Relaxed crystal structures

MnCr2O8 (P-3), relaxed in r2SCAN+U+rVV10:
{"group": "P-3", "cell": {"a": 4.97, "c": 6.618}, "sites": [["Mn", "1a", 0, 0, 0], ["Cr", "2d", "1/3", "2/3", 0.247], ["O", "2d", "1/3", "2/3", 0.4831], ["O", "6g", 0.0444, 0.325, 0.1658]]}

MnAl2O4 (Fd-3m), relaxed in r2SCAN+U+rVV10:
{"group": "Fd-3m", "origin": 2, "cell": {"a": 8.192}, "sites": [["Mn", "8a", 0.125, 0.125, 0.125], ["Al", "16d", 0.5, 0.5, 0.5], ["O", "32e", 0.2665, 0.2665, 0.2665]]}

MnSiO3 (R-3), relaxed in r2SCAN+U+rVV10:
{"group": "R-3", "cell": {"a": 4.783, "c": 14.303}, "sites": [["Mn", "6c", 0, 0, 0.3637], ["Si", "6c", 0, 0, 0.1606], ["O", "18f", 0.3259, 0.0455, 0.2363]]}

MnB2O4 (C2/c), relaxed in r2SCAN+U+rVV10:
{"group": "C2/c", "cell": {"a": 9.593, "b": 5.777, "c": 4.448, "beta": 108.46}, "sites": [["Mn", "4e", 0.5, 0.8281, 0.25], ["B", "8f", 0.3085, 0.6079, 0.6154], ["O", "8f", 0.3538, 0.8436, 0.53], ["O", "8f", 0.3558, 0.5789, 0.955]]}

MnB2O4 (I-4), relaxed in r2SCAN+U+rVV10:
{"group": "I-4", "cell": {"a": 4.358, "c": 6.391}, "sites": [["Mn", "2a", 0, 0, 0], ["B", "2b", 0, 0, 0.5], ["B", "2c", 0, 0.5, 0.25], ["O", "8g", 0.2524, 0.363, 0.1279]]}

MnRe2O8 (C2/m), relaxed in r2SCAN+U+rVV10:
{"group": "C2/m", "cell": {"a": 9.954, "b": 5.946, "c": 5.401, "beta": 92.51}, "sites": [["Mn", "2a", 0, 0, 0], ["Re", "4i", 0.3304, 0, 0.3092], ["O", "4i", 0.1561, 0, 0.2852], ["O", "4i", 0.3743, 0, 0.6192], ["O", "8j", 0.1122, 0.2569, 0.8289]]}

MnB2O4 (I4122), relaxed in r2SCAN+U+rVV10:
{"group": "I4_122", "cell": {"a": 3.482, "c": 18.738}, "sites": [["Mn", "4a", 0, 0, 0], ["B", "8f", 0.2591, 0.25, 0.125], ["O", "8c", 0, 0, 0.1698], ["O", "8c", 0, 0, 0.3293]]}
